Relaxed crystal structures

ScBeC2 (P4/nmm), relaxed in r2SCAN:
{"group": "P4/nmm", "origin": 2, "cell": {"a": 3.229, "c": 7.21}, "sites": [["Sc", "2c", 0.25, 0.25, 0.3467], ["Be", "2a", 0.75, 0.25, 0], ["C", "2c", 0.25, 0.25, 0.6518], ["C", "2c", 0.25, 0.25, 0.8525]]}

ZrTiC2 (P63/mmc), relaxed in r2SCAN:
{"group": "P6_3/mmc", "cell": {"a": 3.246, "c": 10.16}, "sites": [["Zr", "2a", 0, 0, 0], ["Ti", "2c", "1/3", "2/3", 0.25], ["C", "4f", "1/3", "2/3", 0.6353]]}
